Relaxed point defects in Cu2ZnSnSe3S (P1)

Each is one defect in a periodic cell, named by the atoms that it adds and removes. Nearby atoms may have rearranged, and its site needn't be the most stable one. Unless it was free, the lattice is the bulk crystal's, which may come from another functional.

One Se vacancy (Cu12S6Se17Sn6Zn6, charge -2), loosely relaxed in r2SCAN:
47
Lattice="-2.8231 8.4503 5.6113 2.8437 -8.4333 5.6295 11.2493 -0.0026 0.0199" pbc="T T T"
Se 4.362 -1.594 1.444
Se 10.106 -1.644 1.409
Se 6.801 1.472 1.357
Se 1.326 1.368 1.489
Sn 8.489 -0.043 2.783
Sn 2.867 -0.133 2.932
Cu 5.809 -2.833 2.983
Cu 0.129 2.872 3.026
Cu 11.384 -2.788 3.106
Cu 5.852 2.669 3.119
S 7.02 -1.467 4.321
S 6.984 4.141 4.28
S 1.457 4.2 4.27
Se 9.954 -4.198 4.42
S 1.466 -1.553 4.396
Se 4.293 1.457 4.382
Se 9.965 1.465 4.409
Se 4.443 -4.153 4.471
Zn 5.483 -6.041 5.385
Cu 8.684 -2.474 5.357
Cu 2.698 2.904 5.62
Cu 8.364 2.862 5.572
Zn 0.043 5.524 5.557
Zn 5.695 5.605 5.622
Cu 2.767 8.333 5.603
Zn 11.352 -5.789 5.715
Cu 2.875 -2.759 5.733
Zn 0.148 -0.057 5.679
Zn 5.702 -0.132 5.719
Se 9.57 4.447 6.906
Se 1.712 1.211 6.997
Se 4.159 4.233 7.01
Se 1.589 -4.348 7.053
Se 4.35 -1.494 7.149
Se 9.783 -1.352 7.089
Se 7.203 1.319 7.054
Sn 6.056 -3.327 8.201
Sn -0.024 2.815 8.385
Sn 11.311 -2.874 8.52
Cu 3.058 -0.002 8.535
Sn 5.656 2.769 8.502
Cu 8.506 0.036 8.664
Se 7.072 -1.472 9.901
Se 1.544 -1.294 9.887
S 4.305 1.252 9.954
S 9.811 1.273 10.027
Cu 11.229 0.013 11.245

One Zn vacancy (Cu12S6Se18Sn6Zn5, charge -2), loosely relaxed in r2SCAN:
47
Lattice="-2.8231 8.4503 5.6113 2.8437 -8.4333 5.6295 11.2493 -0.0026 0.0199" pbc="T T T"
Se 1.462 1.475 1.329
Se 4.386 -1.53 1.449
Se 10.013 -1.518 1.429
Se 6.955 1.399 1.421
Sn 2.768 -0.043 2.829
Sn 8.459 -0.081 2.895
Cu 0.203 2.757 2.907
Cu 5.697 2.908 2.903
Cu 5.683 -2.859 3.038
Cu 11.408 -2.796 2.969
Se 9.955 -4.211 4.333
S 1.435 -1.523 4.333
S 7.058 -1.548 4.316
Se 4.314 1.42 4.32
Se 9.962 1.436 4.344
S 1.43 4.121 4.296
S 7.032 4.099 4.311
Se 4.406 -4.315 4.462
Cu 2.862 -2.836 5.526
Zn 5.708 -0.128 5.638
Cu 2.789 2.838 5.608
Cu 8.415 2.842 5.608
Zn 0.118 5.536 5.636
Cu 2.848 -8.336 5.688
Zn 11.37 -5.732 5.664
Cu 8.366 -2.858 5.673
Zn 0.102 -0.109 5.655
Zn 5.713 5.507 5.669
Se 7.094 -4.422 6.96
Se 1.61 -4.34 7.043
Se 4.179 -1.43 7.042
Se 9.795 -1.437 7.044
Se 1.56 1.295 7.044
Se 7.205 1.28 7.011
Se 9.799 4.221 7.031
Se 4.173 4.207 7.063
Sn 5.751 -2.934 8.457
Sn 11.318 -2.897 8.526
Sn 5.629 2.65 8.543
Cu 3.024 0.045 8.591
Cu 8.586 0.025 8.582
Sn 0.095 2.813 8.55
S 9.88 1.314 9.934
Se 7.164 -1.381 9.979
Se 1.528 -1.345 9.963
S 4.243 1.327 9.965
Cu 5.595 0.036 11.2

One Sn vacancy (Cu12S6Se18Sn5Zn6, charge -4), relaxed in r2SCAN:
47
Lattice="-2.8231 8.4503 5.6113 2.8437 -8.4333 5.6295 11.2493 -0.0026 0.0199" pbc="T T T"
Cu 5.512 -0.053 0.065
Se 10.032 -1.52 1.431
Se 6.964 1.402 1.417
Se 4.24 -1.382 1.536
Se 1.506 1.231 1.529
Cu 5.694 -2.678 2.868
Sn 8.481 -0.075 2.897
Cu 0.29 2.698 2.904
Cu 11.485 -2.741 3.018
Cu 5.683 2.791 3.067
Se 4.193 1.328 4.17
Se 4.366 -4.183 4.338
Se 9.981 -4.193 4.327
S 1.505 -1.503 4.317
S 7.042 -1.504 4.308
S 1.433 4.101 4.3
S 7.046 4.113 4.308
Se 9.973 1.413 4.374
Zn 5.603 0.032 5.511
Cu 2.915 2.806 5.498
Cu 2.741 -2.824 5.62
Cu 8.416 -2.788 5.606
Zn 0.193 -0.236 5.575
Cu 8.417 2.836 5.627
Cu 2.882 -8.292 5.678
Zn 5.605 -5.84 5.739
Zn 11.379 -5.727 5.679
Zn 5.722 5.518 5.668
Zn 0.277 5.615 5.726
Se 7.215 -4.351 7.019
Se 4.185 -1.429 7.011
Se 1.589 1.314 7.001
Se 7.175 1.268 7.032
Se 9.824 4.23 7.024
Se 4.132 4.25 7.047
Se 1.646 -4.434 7.099
Se 9.793 -1.397 7.062
Sn 5.687 -2.895 8.502
Sn 11.355 -2.885 8.505
Sn 5.631 2.728 8.5
Sn 0.072 2.752 8.495
Cu 2.95 0.005 8.558
Cu 8.576 0.03 8.589
S 4.252 1.28 9.942
S 9.876 1.308 9.941
Se 1.529 -1.362 9.995
Se 7.165 -1.362 9.983

One Sn vacancy (Cu12S6Se18Sn5Zn6, charge -3, atomic moments summing to 0.8 μB), relaxed in r2SCAN:
47
Lattice="-2.8231 8.4503 5.6113 2.8437 -8.4333 5.6295 11.2493 -0.0026 0.0199" pbc="T T T"
Cu 5.56 -0.035 0.035
Se 10.031 -1.515 1.424
Se 6.962 1.413 1.437
Se 4.31 -1.387 1.506
Se 1.522 1.202 1.552
Cu 5.696 -2.715 2.869
Sn 8.479 -0.085 2.896
Cu 0.288 2.696 2.901
Cu 11.474 -2.761 3.009
Cu 5.677 2.788 3.079
Se 4.189 1.322 4.173
Se 9.972 -4.184 4.334
S 1.481 -1.536 4.327
S 7.043 -1.508 4.311
S 1.427 4.105 4.301
S 7.044 4.118 4.307
Se 4.367 -4.192 4.351
Se 9.969 1.408 4.364
Zn 5.609 0.028 5.514
Cu 2.896 2.801 5.49
Cu 2.728 -2.832 5.626
Cu 8.415 -2.785 5.623
Zn 0.192 -0.213 5.578
Cu 8.422 2.838 5.614
Cu 2.89 -8.274 5.677
Zn 11.374 -5.724 5.675
Zn 5.724 5.52 5.669
Zn 0.253 5.627 5.72
Zn 5.6 -5.846 5.759
Se 7.212 -4.35 7.027
Se 4.183 -1.423 7.011
Se 1.587 1.313 7.006
Se 7.175 1.285 7.031
Se 4.13 4.234 7.034
Se 9.821 4.234 7.018
Se 1.639 -4.434 7.099
Se 9.798 -1.393 7.063
Sn 5.682 -2.892 8.491
Sn 11.352 -2.881 8.51
Sn 5.637 2.733 8.508
Sn 0.068 2.757 8.493
Cu 2.957 0.007 8.559
Cu 8.571 0.035 8.583
S 4.252 1.291 9.942
S 9.875 1.314 9.939
Se 7.165 -1.361 9.978
Se 1.524 -1.349 9.993

One interstitial S atom (Cu12S7Se18Sn6Zn6, charge -2), loosely relaxed in r2SCAN:
49
Lattice="-2.8231 8.4503 5.6113 2.8437 -8.4333 5.6295 11.2493 -0.0026 0.0199" pbc="T T T"
Se 1.507 1.318 1.117
Se 4.347 -1.616 1.29
Se 6.936 1.345 1.279
Se 9.805 -1.286 1.558
Cu 0.518 2.825 2.692
Cu 5.68 -2.905 2.82
Sn 2.822 -0.168 2.802
Cu 5.794 2.763 2.836
Cu 11.08 -2.513 3.134
Sn 8.334 0.302 3.367
S -0.199 0.962 3.917
Se 4.293 -4.411 4.113
Se 4.343 1.348 4.236
S 6.867 4.195 4.248
S 1.635 -1.783 4.302
S 6.884 -1.715 4.272
S 1.532 4.141 4.262
Se 9.91 -4.223 4.361
Zn 5.837 -5.753 5.413
Se 10.28 2.515 5.38
Cu 2.852 2.758 5.522
Zn 11.337 -5.843 5.586
Cu 2.923 -3.12 5.579
Cu 8.373 -2.773 5.588
Zn 5.641 -0.295 5.563
Zn -0.054 5.397 5.623
Zn 0.52 -0.324 5.709
Zn 5.729 5.7 5.729
Cu 8.059 3.158 5.805
Se 9.896 -1.427 6.905
Se 7.126 1.235 6.913
Se 4.193 4.187 6.938
Se 1.61 -4.523 7.04
Se 7.228 -4.411 6.951
Se 4.155 -1.582 7.012
Se 1.827 1.177 7.082
Se 9.513 4.539 7.268
Sn -0.112 2.619 8.124
Sn 11.293 -2.983 8.449
Sn 5.79 -2.932 8.445
Cu 8.636 0.028 8.401
Sn 5.691 2.712 8.422
Cu 3.039 -0.178 8.613
Se 7.199 -1.334 9.846
S 4.324 1.227 9.823
S 9.87 1.265 9.82
Se 1.459 -1.451 9.923
Cu 5.617 -0.06 11.156
Cu 11.139 -0.011 11.209

One interstitial S atom (Cu12S7Se18Sn6Zn6, charge -1, atomic moments summing to 0.7 μB), loosely relaxed in r2SCAN:
49
Lattice="-2.8231 8.4503 5.6113 2.8437 -8.4333 5.6295 11.2493 -0.0026 0.0199" pbc="T T T"
Se 1.504 1.283 1.181
Se 4.417 -1.623 1.286
Se 6.95 1.4 1.283
Se 9.858 -1.385 1.464
Cu 0.431 2.75 2.729
Sn 2.901 -0.191 2.786
Cu 5.716 -2.903 2.879
Cu 5.761 2.776 2.853
Cu 11.111 -2.541 3.136
Sn 8.373 0.102 3.116
S 10.793 0.917 3.903
Se 4.301 -4.39 4.15
S 6.885 4.184 4.231
S 1.632 -1.721 4.286
S 6.938 -1.684 4.308
Se 4.354 1.356 4.25
S 1.485 4.089 4.255
Se 9.91 -4.211 4.359
Se 10.177 2.486 5.413
Zn 5.809 -5.765 5.46
Cu 2.834 2.755 5.521
Zn 11.382 -5.794 5.562
Cu 2.916 -3.058 5.573
Cu 8.385 -2.788 5.622
Zn 5.679 -0.235 5.597
Zn -0.005 5.41 5.606
Zn 0.464 -0.297 5.679
Zn 5.685 5.632 5.663
Cu 8.011 3.21 5.863
Se 9.901 -1.426 6.926
Se 4.171 4.183 6.947
Se 1.621 -4.489 7.028
Se 7.205 -4.401 6.967
Se 4.171 -1.547 7.003
Se 7.137 1.259 6.958
Se 1.799 1.179 7.051
Se 9.592 4.552 7.27
Sn -0.083 2.628 8.155
Cu 8.647 0.024 8.422
Sn 5.671 2.726 8.441
Sn 11.312 -2.969 8.454
Sn 5.743 -2.94 8.465
Cu 3.045 -0.133 8.596
Se 7.19 -1.342 9.839
S 9.889 1.27 9.83
Se 1.498 -1.443 9.913
S 4.318 1.238 9.851
Cu 5.651 -0.03 11.158
Cu 11.19 -0.012 11.174

One interstitial Se atom (Cu12S6Se19Sn6Zn6, charge -2), loosely relaxed in r2SCAN:
49
Lattice="-2.8231 8.4503 5.6113 2.8437 -8.4333 5.6295 11.2493 -0.0026 0.0199" pbc="T T T"
Se 10.138 -1.523 1.287
Se 6.975 1.572 1.266
Se 4.345 -1.491 1.394
Se 1.347 1.447 1.377
Sn 7.684 -0.844 2.174
Cu 5.859 -2.712 2.875
Sn 2.835 -0.037 2.875
Cu 0.244 2.951 2.887
Cu 11.369 -2.63 3.005
Cu 5.881 2.627 3.095
Se 4.338 -4.166 4.306
S 7.153 4.008 4.316
Se 9.977 -4.075 4.36
S 1.453 -1.446 4.352
Se 4.357 1.351 4.426
S 1.485 4.133 4.374
Se 8.463 -0.072 4.487
Se 10.208 1.714 4.476
S 6.681 -2.004 4.864
Zn 11.405 -5.654 5.609
Cu 2.83 -2.749 5.602
Cu 2.837 2.819 5.637
Zn 5.893 5.452 5.611
Zn 5.749 -5.653 5.67
Zn 0.16 0.024 5.666
Zn 0.088 5.491 5.665
Zn 5.635 -0.231 5.804
Cu 8.516 2.928 5.751
Cu 8.423 -3.033 5.872
Se 1.636 -4.294 7.002
Se 9.87 -1.439 7.043
Se 4.252 4.188 7.018
Se 1.659 1.315 7.125
Se 7.181 1.294 7.055
Se 4.049 -1.42 7.229
Se 9.803 4.324 7.18
Se 7.224 -4.541 7.291
Sn 5.706 -2.887 8.521
Sn 11.343 -2.897 8.537
Cu 8.605 -0.005 8.542
Sn 0.051 2.749 8.51
Sn 5.729 2.754 8.564
Cu 2.923 0.064 8.72
S 9.86 1.316 9.909
Se 1.548 -1.387 10.012
Se 7.201 -1.397 9.973
S 4.236 1.376 9.969
Cu 0.022 0.108 11.169
Cu 5.626 0.069 11.207

One interstitial Se atom (Cu12S6Se19Sn6Zn6, charge -1, atomic moments summing to 0.8 μB), loosely relaxed in r2SCAN:
49
Lattice="-2.8231 8.4503 5.6113 2.8437 -8.4333 5.6295 11.2493 -0.0026 0.0199" pbc="T T T"
Se 10.072 -1.537 1.302
Se 6.99 1.505 1.281
Se 4.353 -1.486 1.389
Se 1.338 1.422 1.38
Sn 7.738 -0.802 2.259
Cu 5.904 -2.677 2.865
Sn 2.84 -0.037 2.886
Cu 0.25 2.953 2.869
Cu 11.338 -2.65 3.01
Cu 5.865 2.62 3.061
Se 4.361 -4.14 4.287
S 1.444 -1.449 4.339
S 7.151 3.996 4.285
Se 9.978 -4.11 4.385
Se 4.36 1.361 4.426
S 1.474 4.126 4.378
Se 8.503 -0.009 4.512
Se 10.229 1.737 4.497
S 6.701 -1.99 4.85
Zn 11.428 -5.687 5.609
Cu 2.831 -2.749 5.587
Cu 2.832 2.819 5.643
Zn 5.879 5.436 5.555
Zn 5.734 -5.658 5.667
Zn 0.179 0.02 5.677
Cu 8.495 2.933 5.75
Zn 0.082 5.485 5.671
Zn 5.635 -0.219 5.808
Cu 8.432 -3.035 5.872
Se 1.637 -4.303 6.989
Se 9.868 -1.432 7.043
Se 4.252 4.211 7.002
Se 1.667 1.315 7.137
Se 7.157 1.319 7.069
Se 4.049 -1.425 7.223
Se 9.788 4.326 7.179
Se 7.202 -4.524 7.277
Sn 5.692 -2.889 8.54
Sn 11.344 -2.904 8.521
Cu 8.607 0.021 8.53
Sn 0.058 2.766 8.502
Sn 5.703 2.764 8.576
Cu 2.923 0.047 8.73
S 9.882 1.313 9.905
Se 1.525 -1.396 10.025
Se 7.211 -1.391 9.961
S 4.234 1.37 9.976
Cu 5.636 0.047 11.19
Cu 11.246 0.073 11.203

One interstitial Zn atom (Cu12S6Se18Sn6Zn7, charge +2), loosely relaxed in r2SCAN:
49
Lattice="-2.8231 8.4503 5.6113 2.8437 -8.4333 5.6295 11.2493 -0.0026 0.0199" pbc="T T T"
Cu 11.215 -0.008 0.111
Se 4.495 -1.587 1.337
Se 9.817 -1.55 1.429
Se 1.524 1.384 1.414
Se 6.898 1.438 1.357
Zn 0.064 -0.085 2.785
Sn 3.163 -0.077 2.875
Sn 8.193 -0.096 2.901
Cu 0.161 2.772 2.934
Cu 5.792 -2.816 2.951
Cu 11.372 -2.727 2.95
Cu 5.76 2.819 2.954
Se 4.307 -4.156 4.319
S 1.497 -1.434 4.265
Se 9.926 1.33 4.324
S 1.413 4.076 4.311
S 7.091 4.063 4.285
Se 9.982 -4.166 4.36
S 6.991 -1.583 4.406
Se 4.403 1.486 4.428
Zn 5.862 -5.594 5.48
Zn 5.603 5.367 5.471
Cu 8.421 -2.827 5.643
Cu 2.786 2.847 5.623
Zn 0.096 5.491 5.627
Zn 11.377 -5.72 5.658
Cu 2.809 -2.823 5.661
Zn 5.727 -0.118 5.745
Cu 8.345 2.912 5.737
Zn 0.142 -0.121 5.809
Se 1.613 -4.373 7.046
Se 4.184 4.193 7.039
Se 7.205 -4.344 7.064
Se 9.819 -1.459 7.066
Se 4.117 -1.384 7.061
Se 7.278 1.24 7.064
Se 1.592 1.327 7.068
Se 9.788 4.243 7.064
Sn 5.623 -2.9 8.482
Sn 11.358 -2.897 8.535
Sn 0.015 2.733 8.521
Sn 5.746 2.737 8.474
Cu 2.926 0.034 8.625
Cu 8.667 -0.002 8.619
Se 7.15 -1.395 9.913
S 4.283 1.325 9.888
Se 1.523 -1.361 10.017
S 9.896 1.286 10
Cu 5.635 0.031 11.158

One interstitial Zn atom (Cu12S6Se18Sn6Zn7, charge +1, atomic moments summing to 0.8 μB), loosely relaxed in r2SCAN:
49
Lattice="-2.8231 8.4503 5.6113 2.8437 -8.4333 5.6295 11.2493 -0.0026 0.0199" pbc="T T T"
Cu 11.235 0.011 0.086
Se 4.509 -1.598 1.31
Se 6.846 1.531 1.258
Se 9.896 -1.575 1.364
Se 1.513 1.387 1.408
Zn 11.259 -0.074 2.796
Cu 5.789 -2.819 2.936
Cu 11.393 -2.706 2.933
Sn 3.168 -0.087 2.877
Sn 8.1 -0.116 2.92
Cu 0.183 2.788 2.933
Cu 5.766 2.8 2.964
Se 4.3 -4.17 4.308
Se 9.989 -4.127 4.332
S 1.476 -1.429 4.28
S 1.432 4.087 4.308
S 7.091 4.05 4.285
Se 10.018 1.382 4.363
S 6.897 -1.694 4.524
Se 4.429 1.489 4.454
Zn 5.844 -5.605 5.5
Zn 5.642 5.385 5.489
Zn 11.369 -5.699 5.634
Cu 2.803 -2.826 5.642
Cu 2.798 2.852 5.617
Zn 0.098 5.473 5.628
Cu 8.436 -2.854 5.686
Cu 8.35 2.903 5.729
Zn 5.708 -0.154 5.771
Zn 0.149 -0.085 5.809
Se 1.616 -4.372 7.041
Se 4.198 4.199 7.034
Se 7.195 -4.369 7.095
Se 9.835 -1.452 7.069
Se 4.082 -1.393 7.087
Se 7.268 1.239 7.066
Se 1.621 1.329 7.078
Se 9.791 4.232 7.06
Sn 5.634 -2.885 8.481
Sn 11.357 -2.906 8.534
Sn 0.015 2.72 8.508
Sn 5.745 2.746 8.484
Cu 2.904 0.03 8.639
Cu 8.663 -0.003 8.615
Se 7.167 -1.39 9.92
S 4.261 1.331 9.877
Se 1.536 -1.377 10.012
S 9.892 1.29 9.991
Cu 5.632 0.043 11.141

One interstitial Sn atom (Cu12S6Se18Sn7Zn6, charge +4), loosely relaxed in r2SCAN:
49
Lattice="-2.8231 8.4503 5.6113 2.8437 -8.4333 5.6295 11.2493 -0.0026 0.0199" pbc="T T T"
Cu 11.208 -0.031 0.105
Se 4.544 -1.591 1.298
Se 6.856 1.461 1.315
Se 9.675 -1.602 1.377
Se 1.667 1.448 1.395
Sn 0.06 -0.057 2.77
Cu 5.796 -2.794 2.945
Sn 3.322 -0.075 2.888
Sn 8.056 -0.079 2.914
Cu 5.765 2.829 2.949
Cu 11.355 -2.719 2.963
Cu 0.154 2.765 2.972
Se 4.323 -4.133 4.31
S 1.602 -1.461 4.35
S 7.119 4.042 4.279
S 1.424 4.081 4.325
Se 9.988 -4.149 4.373
S 6.972 -1.602 4.444
Se 9.85 1.391 4.441
Se 4.443 1.52 4.471
Zn 5.979 -5.5 5.38
Zn 5.526 5.294 5.356
Cu 2.812 2.87 5.638
Zn 0.108 5.502 5.62
Zn 11.379 -5.705 5.659
Cu 2.873 -2.86 5.736
Cu 8.428 -2.834 5.661
Zn 5.75 -0.106 5.785
Cu 8.355 2.965 5.802
Zn 0.204 -0.153 5.944
Se 4.203 4.209 7.048
Se 1.617 -4.393 7.069
Se 7.21 -4.332 7.085
Se 9.826 -1.481 7.089
Se 4.11 -1.339 7.085
Se 7.333 1.237 7.07
Se 1.621 1.371 7.093
Se 9.814 4.29 7.092
Sn 5.796 2.759 8.45
Sn 5.601 -2.889 8.479
Sn 0.019 2.743 8.543
Sn 11.381 -2.891 8.559
Cu 8.718 0.013 8.627
Cu 2.92 0.072 8.653
Se 7.154 -1.383 9.866
S 4.329 1.351 9.856
Se 1.537 -1.343 10.034
S 9.906 1.306 10.025
Cu 5.647 0.027 11.106

One interstitial Sn atom (Cu12S6Se18Sn7Zn6, charge +2), loosely relaxed in r2SCAN:
49
Lattice="-2.8231 8.4503 5.6113 2.8437 -8.4333 5.6295 11.2493 -0.0026 0.0199" pbc="T T T"
Sn 4.976 1.23 1.282
Se 4.29 -1.715 1.419
Se 10.063 -1.5 1.421
Se 1.31 1.401 1.392
Se 7.466 1.72 1.684
Cu 5.819 -2.828 2.945
Sn 2.725 -0.149 2.916
Cu 0.123 2.812 2.931
Cu 11.381 -2.828 2.953
Sn 8.647 -0.135 3.023
Cu 5.735 3.034 3.118
Se 4.302 -4.125 4.307
S 1.356 -1.558 4.347
S 7.054 -1.513 4.282
S 1.446 4.054 4.28
Se 9.952 -4.178 4.351
Se 4.327 1.414 4.367
Se 10.033 1.459 4.437
S 7.075 4.229 4.429
Zn 11.57 -5.579 5.502
Zn 0.016 5.389 5.539
Zn 5.626 -5.61 5.648
Cu 2.812 -2.729 5.594
Cu 8.471 -2.705 5.573
Cu 2.804 2.827 5.615
Cu 8.432 2.85 5.603
Zn 0.116 -0.107 5.722
Zn 5.787 -0.098 5.653
Zn 5.691 5.614 5.711
Se 1.681 -4.261 7.039
Se 7.243 -4.23 7.017
Se 4.224 -1.402 6.994
Se 1.64 1.264 7.029
Se 7.254 1.29 7.011
Se 4.17 4.234 6.999
Se 9.784 -1.392 7.078
Se 9.779 4.19 7.058
Sn 0.092 2.724 8.444
Sn 5.741 2.782 8.402
Sn 5.662 -2.864 8.535
Sn 11.306 -2.882 8.496
Cu 2.987 -0.08 8.552
Cu 8.583 0.061 8.593
S 4.146 1.437 9.757
S 9.923 1.31 9.904
Se 1.532 -1.385 9.955
Se 7.133 -1.301 9.977
Cu 4.959 -0.528 10.567
Cu 0.018 0.05 11.194

One interstitial Sn atom (Cu12S6Se18Sn7Zn6, charge +1, atomic moments summing to 0.8 μB), loosely relaxed in r2SCAN:
49
Lattice="-2.8231 8.4503 5.6113 2.8437 -8.4333 5.6295 11.2493 -0.0026 0.0199" pbc="T T T"
Se 4.423 -1.744 1.292
Se 10.067 -1.481 1.403
Sn 4.753 1.163 1.384
Se 1.352 1.4 1.383
Se 7.354 1.619 1.589
Cu 5.865 -2.786 2.927
Cu 11.358 -2.837 2.915
Cu 0.174 2.764 2.932
Sn 8.628 -0.099 2.98
Sn 2.659 -0.335 3.061
Cu 5.816 3.03 3.063
Se 9.94 -4.195 4.338
Se 4.303 -4.055 4.281
S 7.086 -1.489 4.286
S 1.464 4.054 4.252
Se 4.399 1.495 4.382
Se 10.028 1.461 4.424
S 7.107 4.236 4.41
S 1.153 -1.698 4.536
Zn 11.542 -5.583 5.539
Zn 0.063 5.414 5.519
Zn 5.582 -5.574 5.632
Cu 8.475 -2.718 5.579
Zn 5.803 -0.045 5.626
Cu 2.81 2.842 5.608
Cu 8.451 2.862 5.598
Cu 2.788 -2.754 5.654
Zn 5.707 5.597 5.698
Zn 11.295 -0.106 5.799
Se 7.235 -4.233 7.008
Se 4.241 -1.385 6.973
Se 1.622 1.285 7.02
Se 7.282 1.303 7.018
Se 4.194 4.23 7.004
Se 9.805 4.223 7.041
Se 1.674 -4.322 7.09
Se 9.737 -1.399 7.133
Sn 5.737 2.767 8.407
Sn 11.331 -2.868 8.493
Sn 5.679 -2.85 8.521
Cu 2.993 -0.068 8.53
Sn 0.101 2.763 8.451
Cu 8.589 0.097 8.621
S 4.135 1.45 9.751
Se 1.546 -1.37 9.943
S 9.936 1.346 9.912
Se 7.173 -1.307 9.957
Cu 5.012 -0.481 10.511
Cu 0.044 0.075 11.19

S in place of one Cu atom (Cu11S7Se18Sn6Zn6, charge +1), loosely relaxed in r2SCAN:
48
Lattice="-2.8231 8.4503 5.6113 2.8437 -8.4333 5.6295 11.2493 -0.0026 0.0199" pbc="T T T"
Se 4.433 -1.575 1.431
Se 6.938 1.341 1.441
Se 10.034 -1.697 1.533
Se 1.425 1.395 1.455
Sn 2.893 -0.124 2.876
Sn 8.54 -0.109 2.861
Cu 11.46 -2.895 3.029
Cu 5.817 -2.839 2.985
Cu 0.213 2.775 2.975
Cu 5.807 2.801 2.989
S 1.486 -1.569 4.33
S 7.079 -1.518 4.318
Se 4.379 1.404 4.347
S 1.499 4.058 4.307
S 7.09 4.089 4.316
Se 4.377 -4.231 4.364
Se 9.873 -4.103 4.369
Se 9.981 1.424 4.37
S 13.235 -7.839 5.541
Zn 5.772 -5.796 5.632
Cu 2.834 -2.837 5.635
Zn 5.735 -0.158 5.643
Zn 0.121 -0.148 5.618
Cu 2.843 2.763 5.596
Cu 8.438 2.826 5.639
Zn 0.181 5.515 5.562
Cu 8.377 -2.758 5.703
Zn 5.753 5.459 5.678
Zn 11.193 -5.566 5.808
Se 7.249 -4.405 7.046
Se 4.225 -1.477 7.042
Se 1.675 1.185 7.004
Se 7.175 1.299 7.008
Se -1.396 4.243 6.965
Se 4.157 4.17 7.037
Se 1.617 -4.366 7.069
Se 9.849 -1.437 7.076
Sn 0.184 2.78 8.314
Sn 5.746 -2.938 8.508
Cu 8.544 -0.001 8.505
Sn 5.662 2.723 8.516
Sn 11.402 -2.875 8.584
Cu 3.008 -0.086 8.604
S 9.55 1.649 9.641
S 4.281 1.251 9.926
Se 1.604 -1.386 10.023
Se 7.208 -1.405 9.992
Cu 5.642 -0.023 11.223

S in place of one Zn atom (Cu12S7Se18Sn6Zn5, charge +1, atomic moments summing to 0.8 μB), loosely relaxed in r2SCAN:
48
Lattice="-2.8231 8.4503 5.6113 2.8437 -8.4333 5.6295 11.2493 -0.0026 0.0199" pbc="T T T"
Se 1.151 1.425 1.446
Se 10.013 -1.574 1.465
Se 4.392 -1.535 1.455
Se 6.979 1.404 1.463
Sn 8.495 -0.084 2.9
Sn 2.886 -0.003 2.88
Cu 5.811 -2.781 2.97
Cu 11.414 -2.831 3.007
Cu 0.132 2.924 3
Cu 5.726 2.858 2.986
Se 4.202 -4.101 4.308
S 1.446 -1.484 4.273
S 7.105 -1.522 4.349
Se 9.994 1.441 4.336
S 1.463 4.148 4.344
S 7.057 4.112 4.331
Se 9.968 -4.197 4.37
Se 4.358 1.452 4.407
S 5.153 -6.015 5.179
Zn 0.13 -0.096 5.643
Cu 2.789 2.839 5.636
Cu 8.442 2.835 5.572
Zn 0.088 5.55 5.637
Cu 2.894 8.398 5.648
Cu 8.335 8.41 5.637
Zn 11.353 -5.727 5.683
Cu 8.408 -2.834 5.69
Cu 2.728 -2.714 5.657
Zn 5.779 -0.123 5.679
Zn 5.72 5.478 5.69
Se 4.25 -1.465 7.027
Se 9.816 -1.397 7.035
Se 7.282 1.288 7.005
Se 9.758 4.24 7.006
Se 7.244 -4.37 7.061
Se 1.564 -4.301 7.053
Se 1.605 1.279 7.051
Se 4.18 4.183 7.091
Sn -0.032 2.71 8.424
Sn 5.79 -2.909 8.524
Sn 11.288 -2.857 8.547
Cu 3.037 -0.026 8.533
Sn 5.74 2.683 8.505
Cu 8.632 0.023 8.581
S 4.479 1.091 9.821
Se 7.245 -1.38 9.991
Se 1.54 -1.326 9.959
S 9.87 1.312 9.964

Se in place of one Cu atom (Cu11S6Se19Sn6Zn6, charge +1), loosely relaxed in r2SCAN:
48
Lattice="-2.8231 8.4503 5.6113 2.8437 -8.4333 5.6295 11.2493 -0.0026 0.0199" pbc="T T T"
Se 1.443 1.268 1.229
Se 9.966 -1.587 1.44
Se 4.395 -1.505 1.442
Se 6.96 1.341 1.441
Se 0.651 3.336 2.585
Sn 8.429 -0.162 2.936
Sn 2.891 -0.086 2.946
Cu 5.728 -2.822 2.968
Cu 11.365 -2.84 2.973
Cu 5.77 2.797 2.961
Se 4.307 -4.198 4.348
S 1.363 -1.479 4.258
Se 9.85 1.346 4.349
S 7.026 4.061 4.344
Se 9.969 -4.218 4.4
S 7.012 -1.59 4.354
Se 4.353 1.446 4.385
S 1.649 4.314 4.635
Cu 2.792 -2.666 5.501
Zn 5.822 -5.711 5.557
Cu 8.416 -2.821 5.638
Cu 8.397 2.777 5.6
Zn 5.677 5.49 5.639
Cu 8.328 8.354 5.595
Zn 11.331 -5.84 5.662
Zn 5.758 -0.129 5.683
Zn 11.271 -0.105 5.654
Cu 2.859 2.773 5.735
Zn 0.005 5.572 5.792
Se 1.504 -4.176 6.869
Se 7.236 -4.388 7.047
Se 4.15 -1.395 7.022
Se 1.537 1.244 7.038
Se 9.786 -1.449 7.056
Se 7.228 1.261 7.058
Se 4.199 4.206 7.106
Se 9.735 4.168 7.059
Sn 5.695 -2.884 8.446
Sn 0.033 2.728 8.495
Sn 5.716 2.705 8.517
Sn 11.238 -2.878 8.596
Cu 2.963 0.026 8.568
Cu 8.608 -0.005 8.602
Se 7.172 -1.385 9.944
S 4.285 1.271 9.911
S 9.884 1.277 9.948
Se 1.549 -1.375 9.971
Cu 5.652 -0.007 11.201
